Computed properties of Fr2KIBr2 (C2/m)

Fr2KIBr2 was modelled from Fr2KI3 (P-3m1; itself a constructed crystal) by replacing 66.7% of the I by Br in an ordered pattern.

r2SCAN: meta-GGA DFT (our DFT code), gave the structure
HSE06: hybrid DFT (VASP), at the r2SCAN geometry
PBEsol: plane-wave DFT (our DFT code), relaxed for itself

Computing times, on virtual CPUs of a shared AMD EPYC server
Method | k-points | One run
r2SCAN (our DFT code) | 5×5×5 | 2.4 min on 2 CPUs
PBEsol (our DFT code) | 5×5×5 | 2.1 min on 2 CPUs
mBEEF (VASP) | 5×5×5 | not given
r2SCAN+D3(BJ) (our DFT code) | 5×5×5 | 2 min on 2 CPUs
HSE06 (VASP) | 3×3×3 | not given
HSEsol (VASP) | 3×3×3 | not given
One run is the wall time to compute the 12-atom cell from scratch, at fixed geometry with those k-points, plus any analysis of its bands, orbitals and charges, which differs between methods.

Spin-orbit coupling is left out of the properties listed below, though the crystal holds I. The formation energy's elemental references include the Br2 molecule and the I2 molecule.

The crystal is monoclinic (C2/m). Its primitive cell in POSCAR format:
Fr2KIBr2
1.0
-5.1582 0 0
0 8.9399 -0.0004
2.5791 -4.4694 -12.861
K Br I Fr
2 4 2 4
Direct
0 0 0
0.5 0.5 0
0.7558 0.7515 0.5115
0.2442 0.2485 0.4885
0.0698 0.4066 0.1396
0.9302 0.5934 0.8604
0.5736 0.9047 0.1472
0.4264 0.0953 0.8528
0.8324 0.1814 0.6648
0.3399 0.6562 0.6799
0.1676 0.8186 0.3352
0.6601 0.3438 0.3201

Band gap (eV): r2SCAN gives 4.20, HSE06 gives 4.65, PBEsol gives 3.65
Formation energy (eV/atom): r2SCAN gives −1.958, PBEsol gives −1.741
Volume per atom (Å³): r2SCAN gives 49.42, PBEsol gives 47.15
Mean static permittivity: r2SCAN gives 5.6, PBEsol gives 6.3
Bulk modulus (GPa): PBEsol gives 11

In r2SCAN the gap is direct in this ordered cell; the valence edge is mainly I p.

At 0 K, r2SCAN finds no imaginary vibration at the zone centre. Its r2SCAN energy of mixing from Fr2KI3 and Fr2KBr3 in the P-3m1 structure is +6 meV/atom.